Relaxed structures from a DFT study of an O vacancy near the interface of SiO2 on the polar faces of 4H-SiC

They can include metastable forms and reference structures, such as a clean host or a free molecule. Learned potentials proposed many of the starting structures, and made any amorphous part.

A periodic cell (C91H8O62Si120, charge +2), relaxed in r2SCAN:
281
Lattice="11.0972 0 0 -0.4268 11.089 0 -0.8096 0.6209 25.9901" pbc="T T T"
C 4.061 4.632 0.492
C 4.941 1.629 0.631
C 3.171 7.625 0.611
C 7.966 1.043 0.72
C 1.887 2.385 0.746
C 0.966 5.295 0.704
C 6.163 6.862 0.689
C 8.283 9.029 0.693
C 2.321 10.566 0.743
C 10.854 0.113 0.752
C 10.012 3.05 0.774
C 7.031 3.889 0.768
C 9.192 6.062 0.789
C 0.189 8.292 0.79
C 5.304 9.815 0.771
Si 3.629 2.899 1.216
Si 2.757 5.86 1.157
Si 6.59 2.176 1.34
Si 5.734 5.133 1.283
Si 7.85 7.334 1.344
Si 4.875 8.088 1.319
Si 1.902 8.827 1.328
Si 7.03 10.325 1.256
Si 4.034 11.047 1.349
Si 1.46 0.664 1.367
Si 0.599 3.576 1.375
Si 8.735 4.315 1.38
Si -0.223 6.601 1.431
Si 9.983 9.507 1.369
Si 9.635 1.366 1.487
C 2.748 5.845 3.116
C 6.596 2.152 3.228
C 3.621 2.899 3.153
C 5.727 5.114 3.188
C 7.878 7.32 3.226
C 4.878 8.074 3.208
C 1.906 8.81 3.222
C 7.035 10.315 3.182
C 4.035 11.039 3.233
C 1.469 0.673 3.252
C 9.602 1.391 3.325
C 0.618 3.612 3.255
C 8.735 4.36 3.254
C -0.221 6.575 3.279
C 10.002 9.525 3.253
Si 5.306 3.392 3.837
Si 2.339 4.13 3.815
Si 4.446 6.346 3.818
Si 1.498 7.081 3.847
Si 6.587 8.578 3.831
Si 6.167 0.434 3.857
Si 3.183 1.184 3.851
Si 0.209 1.9 3.917
Si 8.296 2.637 3.886
Si 10.442 4.848 3.887
Si 7.434 5.598 3.851
Si 9.579 7.813 3.887
Si 3.605 9.314 3.86
Si 0.619 10.034 3.876
Si 8.723 10.757 3.895
C 5.31 3.386 5.741
C 2.341 4.131 5.731
C 7.439 5.601 5.744
C 4.45 6.349 5.725
C 1.491 7.08 5.744
C 6.588 8.572 5.732
C 6.168 0.423 5.752
C 3.182 1.179 5.757
C 0.199 1.903 5.793
C 8.294 2.638 5.769
C 10.44 4.856 5.768
C 9.583 7.813 5.769
C 3.606 9.31 5.756
C 0.62 10.036 5.772
C 8.722 10.761 5.778
Si 1.481 0.674 6.406
Si 9.578 1.402 6.391
Si 6.584 2.143 6.382
Si 3.611 2.897 6.389
Si 0.637 3.634 6.385
Si 8.726 4.366 6.377
Si 5.728 5.115 6.364
Si 2.761 5.848 6.385
Si -0.217 6.583 6.376
Si 7.863 7.332 6.366
Si 4.883 8.072 6.373
Si 1.907 8.804 6.392
Si 10.011 9.538 6.402
Si 7.014 10.284 6.399
Si 4.036 11.032 6.393
C 5.72 5.125 8.249
C 7.855 7.344 8.243
C 1.473 0.683 8.296
C 9.57 1.404 8.266
C 6.574 2.139 8.267
C 3.607 2.898 8.29
C 0.638 3.64 8.266
C 8.725 4.369 8.255
C 2.753 5.854 8.284
C -0.217 6.593 8.253
C 4.881 8.076 8.269
C 1.902 8.809 8.283
C 10.006 9.548 8.287
C 7.008 10.293 8.291
C 4.029 11.034 8.291
Si 9.159 6.125 8.84
Si 7.87 0.929 8.932
Si 1.905 2.412 8.939
Si 10.035 3.118 8.869
Si 6.987 3.868 8.852
Si 4.03 4.618 8.931
Si 1.05 5.356 8.926
Si 6.158 6.842 8.904
Si 3.186 7.577 8.929
Si 0.196 8.311 8.914
Si 8.292 9.056 8.914
Si 5.304 9.794 8.934
Si 2.328 10.533 8.927
Si -0.667 11.277 8.921
Si 4.877 1.662 8.954
C 10.044 3.11 10.734
C 6.972 3.867 10.703
C 9.152 6.136 10.687
C 7.868 0.941 10.842
C 1.897 2.427 10.844
C 4.028 4.626 10.837
C 1.044 5.357 10.835
C 6.152 6.848 10.801
C 3.185 7.584 10.832
C 0.186 8.311 10.803
C 8.284 9.061 10.805
C 5.299 9.801 10.836
C 2.316 10.54 10.812
C -0.679 11.292 10.81
C 4.868 1.669 10.883
Si 8.714 4.378 11.129
Si 1.458 0.695 11.432
Si 5.755 5.115 11.421
Si -0.269 6.579 11.422
Si 7.866 7.319 11.411
Si 1.887 8.818 11.444
Si 9.998 9.561 11.414
Si 9.574 1.445 11.487
Si 6.59 2.187 11.481
Si 3.585 2.925 11.53
Si 0.593 3.642 11.494
Si 2.753 5.864 11.481
Si 4.884 8.086 11.497
Si 7.006 10.299 11.465
Si 4.006 11.016 11.503
C 8.733 4.348 12.852
C 1.465 0.692 13.283
C 5.803 5.099 13.299
C -0.293 6.547 13.318
C 7.89 7.284 13.3
C 1.871 8.812 13.313
C 10.001 9.572 13.275
C 7.009 10.296 13.347
C 6.603 2.201 13.411
C 0.557 3.642 13.45
C 2.776 5.882 13.378
C 4.901 8.084 13.441
C 4.004 10.998 13.412
C 9.576 1.467 13.461
C 3.563 2.945 13.487
Si 7.622 5.457 13.835
Si 8.338 2.899 13.923
Si 10.18 4.813 13.892
Si 1.41 7.095 13.927
Si 9.583 7.831 13.869
Si 0.6 10.056 13.896
Si 6.149 0.448 13.986
Si 3.152 1.168 13.985
Si 0.22 1.885 14.042
Si 5.32 3.438 14.009
Si 4.54 6.33 13.963
Si 6.648 8.545 13.997
Si 8.715 10.792 13.963
Si 2.228 4.238 14.099
Si 3.53 9.248 14.104
C 8.698 4.432 15.181
H 1.26 7.174 15.372
O 9.534 7.959 15.492
O 0.65 10.2 15.535
O 6.014 0.455 15.588
O 2.958 1.028 15.609
O 5.427 3.66 15.638
O 4.781 6.217 15.585
O 6.986 8.567 15.619
O 8.725 10.527 15.588
O 0.446 1.648 15.695
O 1.966 4.598 15.699
O 3.275 9.017 15.728
Si 1.546 0.513 16.245
Si 8.483 9.015 16.163
H 8.674 4.474 16.267
Si 5.136 4.963 16.569
H 10.416 1.726 17.13
Si 6.235 0.723 17.156
Si 2.332 5.265 17.16
O 2.314 6.895 17.212
O 7.447 1.78 17.285
Si 2.911 8.434 17.26
O 3.818 4.713 17.462
O 6.256 5.27 17.681
O 8.785 8.934 17.718
O 4.897 1.36 17.817
O 6.16 10.357 17.784
O 1.312 11.326 17.814
O 10.003 1.456 17.962
O 4.373 8.337 17.963
Si 8.6 2.115 18.373
O 1.436 4.646 18.356
O 8.744 3.732 18.5
Si 5.628 9.086 18.645
O 8.954 6.419 18.678
Si 1.612 10.019 18.788
Si 8.391 7.922 18.917
O 6.771 7.979 18.936
Si 4.5 2.183 19.163
O 2.941 2.608 19.162
Si 5.87 5.003 19.279
O 5.447 3.449 19.399
Si 8.703 5.024 19.48
O 0.181 9.737 19.532
Si 1.851 3.697 19.624
O 8.117 1.418 19.754
H 4.841 5.906 19.782
O 2.651 10.337 20.034
O 7.231 5.166 20.138
O 5.181 9.683 20.062
O 0.512 2.967 20.17
O 9.042 8.517 20.259
O 4.786 1.182 20.39
O 9.783 4.816 20.658
Si -0.943 9.602 20.708
Si 4.11 10.705 20.679
O 2.435 4.594 20.876
O 9.343 10.945 21.141
Si 8.697 1.08 21.22
Si -0.526 3.544 21.285
O 9.531 2.393 21.711
O 1.058 6.65 21.74
O -0.2 9 22.024
O 7.393 0.804 22.18
Si 1.644 5.194 22.163
O 4.498 10.62 22.257
O 0.401 4.167 22.492
Si 0.213 7.619 22.72
Si 5.637 11.479 23.045
O 9.972 6.797 23.185
O 2.521 5.464 23.506
O 5.257 1.559 23.802
O 1.155 7.903 24.021
O 8.821 4.468 24.098
O 4.163 3.698 24.229
O 9.761 2.037 24.314
O 5.083 5.992 24.303
O 3.946 8.189 24.262
O 6.699 8.233 24.28
O 2.388 10.115 24.326
O 8.722 10.371 24.325
O 6.162 10.644 24.323
O 0.007 11.254 24.321
O 2.645 1.587 24.352
Si 9.59 5.88 24.441
Si 3.688 5.165 24.584
Si 4.11 2.192 24.717
Si 2.444 8.558 24.738
Si 5.328 7.515 24.802
Si 7.328 9.666 24.821
Si 1.509 11.328 24.881
Si 9.638 11.629 24.868
Si 8.793 3.125 25.031
O 7.44 2.142 25.325
O -0.101 5.686 25.284
O 8.57 6.776 25.354
H 0.993 3.018 25.64
H 6.252 4.495 25.663
H -0.643 8.863 25.685
H 4.464 10.445 25.668

A periodic cell (C91H8O62Si120, charge +2), relaxed in r2SCAN:
281
Lattice="11.0972 0 0 -0.4268 11.089 0 -0.8096 0.6209 25.9901" pbc="T T T"
C 4.033 4.647 0.494
C 3.147 7.641 0.61
C 7.933 1.057 0.731
C 4.899 1.651 0.662
C 0.949 5.315 0.716
C 6.134 6.875 0.69
C 8.249 9.044 0.691
C 10.827 0.132 0.756
C 1.861 2.397 0.759
C 9.988 3.069 0.771
C 7.008 3.905 0.77
C 9.159 6.082 0.808
C 0.161 8.304 0.792
C 5.281 9.833 0.771
C 2.291 10.573 0.75
Si 3.596 2.914 1.243
Si 2.73 5.869 1.161
Si 6.572 2.191 1.348
Si 5.716 5.144 1.288
Si 7.83 7.336 1.345
Si 4.856 8.101 1.323
Si 1.872 8.832 1.335
Si 7.01 10.337 1.268
Si 1.436 0.677 1.378
Si 0.581 3.594 1.377
Si 8.713 4.333 1.386
Si -0.247 6.6 1.427
Si 9.96 9.515 1.368
Si 4.008 11.054 1.362
Si 9.607 1.383 1.49
C 2.734 5.858 3.118
C 6.577 2.166 3.235
C 3.601 2.915 3.166
C 5.711 5.125 3.189
C 7.859 7.334 3.228
C 4.861 8.087 3.209
C 1.889 8.819 3.225
C 7.017 10.326 3.188
C 4.016 11.049 3.24
C 1.451 0.683 3.257
C 9.585 1.404 3.325
C 0.6 3.625 3.257
C 8.719 4.37 3.259
C -0.238 6.586 3.282
C 9.983 9.536 3.251
Si 5.294 3.402 3.84
Si 2.323 4.142 3.818
Si 7.422 5.608 3.849
Si 4.433 6.356 3.816
Si 1.481 7.086 3.844
Si 6.576 8.585 3.83
Si 6.155 0.443 3.858
Si 3.168 1.193 3.855
Si 0.194 1.911 3.916
Si 8.282 2.647 3.888
Si 10.429 4.859 3.888
Si 9.567 7.819 3.881
Si 3.59 9.32 3.86
Si 0.604 10.04 3.874
Si 8.711 10.766 3.892
C 5.303 3.395 5.745
C 2.332 4.14 5.735
C 7.433 5.609 5.745
C 4.445 6.357 5.726
C 1.485 7.088 5.746
C 6.581 8.58 5.734
C 6.16 0.432 5.755
C 3.174 1.188 5.761
C 0.191 1.912 5.795
C 8.288 2.645 5.772
C 10.433 4.864 5.772
C 9.577 7.822 5.768
C 3.598 9.318 5.759
C 0.613 10.044 5.773
C 8.716 10.77 5.778
Si 1.472 0.683 6.402
Si 9.571 1.409 6.386
Si 6.577 2.153 6.376
Si 3.603 2.908 6.384
Si 0.631 3.643 6.381
Si 8.718 4.375 6.372
Si 5.721 5.124 6.356
Si 2.754 5.858 6.377
Si -0.224 6.594 6.369
Si 7.858 7.342 6.357
Si 4.876 8.081 6.365
Si 1.899 8.813 6.386
Si 10.004 9.547 6.396
Si 7.008 10.293 6.391
Si 4.027 11.041 6.386
C 5.724 5.125 8.248
C 7.864 7.348 8.239
C 1.476 0.686 8.302
C 9.576 1.406 8.267
C 6.579 2.144 8.268
C 3.61 2.902 8.295
C 0.642 3.642 8.269
C 8.728 4.372 8.259
C 2.757 5.857 8.286
C -0.213 6.598 8.253
C 4.884 8.079 8.269
C 1.904 8.815 8.285
C 10.013 9.553 8.288
C 7.014 10.297 8.29
C 4.03 11.038 8.292
Si 6.99 3.875 8.845
Si 9.164 6.128 8.827
Si 7.874 0.936 8.916
Si 4.882 1.668 8.938
Si 1.909 2.414 8.931
Si 10.038 3.121 8.855
Si 4.033 4.624 8.917
Si 1.051 5.362 8.91
Si 6.167 6.845 8.876
Si 3.183 7.583 8.911
Si 0.197 8.318 8.905
Si 8.301 9.063 8.9
Si 5.308 9.803 8.912
Si 2.328 10.539 8.92
Si -0.664 11.282 8.917
C 10.055 3.108 10.726
C 6.986 3.867 10.712
C 9.172 6.131 10.683
C 7.882 0.943 10.837
C 4.043 4.625 10.844
C 1.055 5.356 10.834
C 6.178 6.842 10.779
C 3.191 7.584 10.83
C 0.199 8.312 10.81
C 8.31 9.062 10.804
C 5.314 9.804 10.825
C 2.328 10.54 10.823
C -0.66 11.29 10.824
C 4.886 1.666 10.882
C 1.913 2.421 10.854
Si 8.739 4.37 11.113
Si 1.477 0.689 11.44
Si 5.776 5.117 11.392
Si 2.764 5.859 11.449
Si -0.251 6.578 11.404
Si 7.896 7.315 11.376
Si 4.913 8.072 11.418
Si 1.897 8.819 11.435
Si 10.026 9.56 11.42
Si 7.032 10.295 11.427
Si 9.592 1.44 11.464
Si 6.61 2.179 11.462
Si 3.61 2.911 11.507
Si 0.607 3.634 11.462
Si 4.024 11.016 11.477
C 8.747 4.351 12.842
C 1.488 0.693 13.32
C 5.824 5.114 13.321
C -0.271 6.548 13.319
C 7.92 7.285 13.275
C 1.891 8.816 13.338
C 10.04 9.575 13.31
C 7.038 10.287 13.313
C 6.626 2.192 13.427
C 0.573 3.639 13.43
C 2.788 5.87 13.391
C 4.943 8.06 13.356
C 4.029 10.995 13.42
C 9.589 1.464 13.465
C 3.603 2.929 13.499
Si 7.666 5.465 13.814
Si 4.547 6.331 13.85
Si 8.37 2.896 13.907
Si 10.207 4.811 13.866
Si 1.42 7.09 13.924
Si 9.608 7.827 13.861
Si 6.68 8.537 13.917
Si 6.191 0.419 13.956
Si 3.173 1.157 14.014
Si 0.226 1.891 14.023
Si 5.362 3.437 13.982
Si 2.26 4.184 14.038
Si 3.602 9.221 13.971
Si 0.636 10.069 13.961
Si 8.736 10.784 13.952
C 8.736 4.438 15.168
H 1.294 7.146 15.382
O 9.511 7.927 15.499
O 5.563 3.757 15.619
O 6.934 8.532 15.568
O 3.541 8.783 15.605
O 0.715 10.255 15.635
O 8.699 10.491 15.588
O 5.679 11.38 15.573
O 2.965 1.062 15.669
O 0.419 1.701 15.705
O 2.044 4.424 15.681
O 4.717 6.332 15.709
Si 8.429 8.971 16.117
Si 1.527 0.614 16.296
H 8.72 4.485 16.252
Si 5.247 4.937 16.637
Si 3.818 7.569 16.604
Si 6.326 0.64 17.105
Si 2.424 5.04 17.11
O 2.561 6.676 17.127
O 7.635 1.577 17.224
H 10.492 1.849 17.187
O 3.928 4.547 17.471
O 5.068 1.526 17.629
O 8.603 8.892 17.69
O 6.298 5.399 17.76
O 4.737 7.997 17.819
O 1.59 0.625 17.946
O 6.049 10.347 17.946
O 10.151 1.675 18.083
O 1.527 4.436 18.327
Si 8.63 2.117 18.363
O 8.571 3.75 18.362
O 8.97 6.45 18.756
Si 5.551 9.042 18.762
Si 8.41 7.978 18.992
Si 4.794 2.197 19.06
O 3.217 2.567 19.186
O 5.666 3.477 19.402
Si 6.053 5.038 19.384
Si 8.826 4.964 19.407
O 6.814 8.182 19.355
Si 1.462 0.616 19.562
Si 2.09 3.609 19.605
O 8.156 1.445 19.762
O 4.462 9.54 19.857
H 5.017 5.89 19.955
O 0.94 2.439 20.144
O 9.367 8.597 20.11
O -0.181 10.832 20.094
O 5.155 1.096 20.155
O 7.434 5.134 20.234
O 10.109 4.446 20.285
O 2.358 11.179 20.347
Si 3.965 10.863 20.656
O 2.463 4.592 20.82
Si 10 9.791 20.968
Si -0.333 3.252 21.166
Si 8.536 1.077 21.293
O 8.77 10.703 21.487
O 9.733 2.153 21.628
O 0.972 6.584 21.721
Si 1.65 5.172 22.136
O -0.193 9.03 22.07
O 7.214 1.143 22.212
O 4.498 10.716 22.165
O 0.527 3.971 22.323
Si 0.195 7.603 22.742
Si 5.565 11.563 23.08
O 9.946 6.79 23.179
O 2.5 5.437 23.467
O 5.132 1.534 23.882
O 1.188 7.874 23.985
O 8.822 4.468 24.072
O 4.119 3.707 24.228
O 6.167 10.649 24.235
O 9.712 2.043 24.288
O 5.026 6.02 24.281
O 3.934 8.238 24.255
O 6.663 8.25 24.271
O 2.328 10.133 24.305
O 8.699 10.381 24.342
O -0.035 11.272 24.308
O 2.564 1.621 24.374
Si 9.559 5.889 24.472
Si 3.655 5.176 24.608
Si 4.017 2.225 24.789
Si 5.298 7.533 24.816
Si 2.431 8.583 24.753
Si 7.302 9.675 24.829
Si 1.459 11.34 24.903
Si 9.602 11.648 24.889
Si 8.763 3.137 25.04
O 7.41 2.156 25.317
O -0.114 5.689 25.267
O 8.518 6.773 25.345
H 0.976 3.028 25.654
H 6.232 4.509 25.665
H -0.669 8.879 25.686
H 4.44 10.469 25.668

A periodic cell (C91H8O62Si120, charge +1, net moment 1 μB), relaxed in r2SCAN:
281
Lattice="11.0972 0 0 -0.4268 11.089 0 -0.8096 0.6209 25.9901" pbc="T T T"
C 4.059 4.628 0.504
C 4.921 1.631 0.648
C 3.17 7.62 0.623
C 7.955 1.033 0.728
C 0.969 5.293 0.722
C 6.155 6.856 0.695
C 8.271 9.019 0.696
C 10.847 0.104 0.756
C 1.882 2.375 0.755
C 10.009 3.043 0.775
C 7.03 3.882 0.771
C 9.179 6.057 0.811
C 0.18 8.28 0.796
C 5.301 9.81 0.775
C 2.312 10.551 0.753
Si 3.619 2.893 1.233
Si 2.752 5.847 1.163
Si 6.591 2.168 1.339
Si 5.737 5.123 1.288
Si 7.851 7.313 1.345
Si 4.876 8.079 1.326
Si 1.892 8.81 1.336
Si 7.03 10.314 1.263
Si 1.456 0.654 1.371
Si 0.602 3.571 1.375
Si 8.734 4.308 1.384
Si -0.228 6.577 1.427
Si 9.98 9.491 1.368
Si 4.029 11.035 1.354
Si 9.629 1.357 1.485
C 2.751 5.835 3.12
C 6.594 2.143 3.229
C 3.619 2.892 3.16
C 5.729 5.103 3.19
C 7.877 7.311 3.229
C 4.879 8.064 3.211
C 1.905 8.797 3.226
C 7.034 10.304 3.185
C 4.034 11.028 3.235
C 1.468 0.661 3.254
C 9.602 1.38 3.323
C 0.618 3.601 3.256
C 8.736 4.347 3.258
C -0.221 6.563 3.282
C 10 9.513 3.251
Si 3.185 1.171 3.848
Si 5.31 3.378 3.834
Si 2.34 4.118 3.813
Si 7.44 5.586 3.847
Si 4.45 6.333 3.814
Si 1.498 7.064 3.842
Si 6.593 8.563 3.827
Si 6.172 0.421 3.851
Si 0.21 1.888 3.911
Si 8.299 2.624 3.882
Si 10.446 4.835 3.884
Si 9.584 7.796 3.879
Si 3.607 9.298 3.855
Si 0.619 10.018 3.87
Si 8.728 10.743 3.888
C 6.175 0.41 5.748
C 5.317 3.372 5.739
C 2.346 4.117 5.729
C 7.447 5.587 5.742
C 4.458 6.334 5.723
C 1.498 7.065 5.742
C 6.596 8.558 5.731
C 3.187 1.165 5.754
C 0.204 1.889 5.79
C 8.301 2.623 5.767
C 10.446 4.841 5.767
C 9.591 7.799 5.765
C 3.612 9.296 5.753
C 0.626 10.022 5.768
C 8.729 10.747 5.773
Si 1.485 0.661 6.394
Si 9.584 1.387 6.379
Si 6.591 2.131 6.37
Si 3.617 2.885 6.377
Si 0.644 3.62 6.374
Si 8.732 4.352 6.367
Si 5.734 5.101 6.351
Si 2.767 5.835 6.371
Si -0.211 6.57 6.363
Si 7.872 7.32 6.353
Si 4.89 8.059 6.358
Si 1.912 8.79 6.378
Si 10.016 9.524 6.39
Si 7.021 10.271 6.385
Si 4.041 11.019 6.378
C 5.734 5.103 8.241
C -0.204 6.574 8.245
C 7.874 7.326 8.233
C 1.486 0.664 8.29
C 9.585 1.385 8.258
C 6.59 2.123 8.261
C 3.621 2.879 8.284
C 0.651 3.62 8.26
C 8.738 4.35 8.252
C 2.767 5.832 8.277
C 4.896 8.057 8.259
C 1.914 8.79 8.274
C 10.02 9.53 8.28
C 7.025 10.275 8.282
C 4.043 11.016 8.28
Si 10.046 3.099 8.85
Si 7 3.853 8.838
Si 9.172 6.107 8.823
Si 7.883 0.913 8.911
Si 4.892 1.647 8.929
Si 1.918 2.393 8.919
Si 4.043 4.601 8.91
Si 1.06 5.338 8.905
Si 6.178 6.822 8.871
Si 3.196 7.558 8.899
Si 0.205 8.294 8.893
Si 8.306 9.041 8.896
Si 5.32 9.78 8.904
Si 2.34 10.518 8.905
Si -0.656 11.259 8.905
C 10.059 3.087 10.718
C 6.993 3.847 10.702
C 9.176 6.111 10.679
C 7.889 0.92 10.831
C 1.918 2.4 10.835
C 4.05 4.602 10.832
C 1.06 5.333 10.827
C 6.187 6.82 10.77
C 3.205 7.557 10.81
C 0.203 8.287 10.79
C 8.308 9.041 10.798
C 5.324 9.782 10.813
C 2.34 10.518 10.798
C -0.657 11.267 10.806
C 4.893 1.647 10.866
Si 8.745 4.349 11.111
Si 1.484 0.665 11.412
Si 5.782 5.096 11.386
Si 2.771 5.836 11.441
Si -0.247 6.556 11.4
Si 7.9 7.294 11.381
Si 4.925 8.05 11.411
Si 1.907 8.792 11.398
Si 10.025 9.536 11.401
Si 7.034 10.276 11.435
Si 9.599 1.417 11.459
Si 6.617 2.159 11.452
Si 3.611 2.889 11.496
Si 0.611 3.608 11.457
Si 4.036 10.996 11.46
C 8.75 4.333 12.839
C 1.494 0.662 13.275
C 5.824 5.096 13.308
C -0.271 6.526 13.313
C 7.921 7.265 13.284
C 4.955 8.042 13.344
C 1.9 8.786 13.276
C 10.033 9.548 13.28
C 7.035 10.278 13.331
C 6.63 2.18 13.399
C 0.573 3.605 13.42
C 2.79 5.847 13.375
C 4.043 10.976 13.39
C 9.597 1.442 13.452
C 3.596 2.906 13.479
Si 7.666 5.441 13.817
Si 4.547 6.315 13.844
Si 8.373 2.873 13.899
Si 10.212 4.783 13.865
Si 1.426 7.075 13.898
Si 9.609 7.81 13.867
Si 6.689 8.525 13.94
Si 3.601 9.206 13.925
Si 0.64 10.028 13.889
Si 8.744 10.766 13.947
Si 6.186 0.425 13.973
Si 3.175 1.123 13.978
Si 0.243 1.846 14.019
Si 5.355 3.413 13.956
Si 2.249 4.165 14.038
C 8.737 4.406 15.168
H 1.297 7.166 15.35
O 9.52 7.929 15.501
O 3.514 8.781 15.542
O 0.722 10.149 15.536
O 6.064 0.444 15.592
O 2.981 0.978 15.612
O 5.529 3.722 15.587
O 6.963 8.541 15.591
O 8.723 10.496 15.581
O 0.456 1.595 15.681
O 1.977 4.431 15.662
O 4.694 6.321 15.678
Si 8.465 8.988 16.151
Si 1.563 0.471 16.254
H 8.724 4.45 16.255
Si 5.181 4.894 16.601
Si 3.775 7.58 16.559
H 10.395 1.756 17.09
Si 2.36 5.055 17.102
O 2.532 6.686 17.068
Si 6.216 0.763 17.156
O 7.474 1.763 17.33
O 3.855 4.505 17.408
O 4.9 1.538 17.721
O 6.222 5.336 17.726
O 8.689 8.948 17.725
O 4.637 8.084 17.769
O 1.289 11.349 17.838
O 6.014 10.413 17.886
O 10.049 1.595 17.98
O 1.466 4.59 18.345
Si 8.611 2.162 18.415
O 8.67 3.788 18.565
O 8.888 6.494 18.731
Si 5.547 9.079 18.675
Si 8.355 8.006 18.993
Si 4.536 2.225 19.146
O 6.747 8.118 19.154
O 2.965 2.626 19.272
Si 5.848 5.056 19.345
O 5.455 3.499 19.457
Si 8.668 5.094 19.531
Si 1.079 11.245 19.482
Si 1.857 3.731 19.69
O -0.11 10.168 19.744
O 8.171 1.436 19.792
H 4.781 5.945 19.792
O 4.668 9.519 19.928
O 0.488 3.056 20.214
O 7.197 5.248 20.201
O 4.911 1.127 20.251
O 9.011 8.586 20.33
O 2.394 10.662 20.306
O 9.771 4.907 20.683
Si 3.969 10.752 20.696
O 2.427 4.676 20.894
Si 9.985 9.723 20.928
Si 8.612 1.202 21.329
Si -0.546 3.642 21.334
O 9.113 10.973 21.467
O 9.496 2.504 21.737
O 1.037 6.723 21.762
O -0.277 9.044 22.132
O 7.268 1.037 22.222
Si 1.642 5.28 22.197
O 4.53 10.651 22.208
O 0.403 4.244 22.519
Si 0.176 7.648 22.78
Si 5.591 11.528 23.081
O 9.954 6.789 23.206
O 2.532 5.536 23.517
O 5.166 1.541 23.855
O 8.832 4.449 24.089
O 1.134 7.92 24.061
O 4.085 3.697 24.214
O 9.756 2.019 24.308
O 5.081 5.982 24.31
O 3.934 8.176 24.264
O 6.674 8.24 24.273
O 2.39 10.118 24.328
O 8.707 10.362 24.336
O 6.166 10.649 24.291
O -0.009 11.22 24.326
O 2.583 1.593 24.373
Si 9.583 5.867 24.473
Si 3.677 5.176 24.612
Si 4.037 2.208 24.762
Si 5.319 7.506 24.817
Si 2.442 8.562 24.766
Si 7.312 9.662 24.833
Si 1.488 11.311 24.901
Si 9.628 11.614 24.884
Si 8.792 3.112 25.039
O 7.436 2.135 25.318
O -0.097 5.658 25.282
O 8.537 6.749 25.352
H 0.993 3.008 25.65
H 6.254 4.492 25.666
H -0.648 8.855 25.691
H 4.459 10.443 25.673
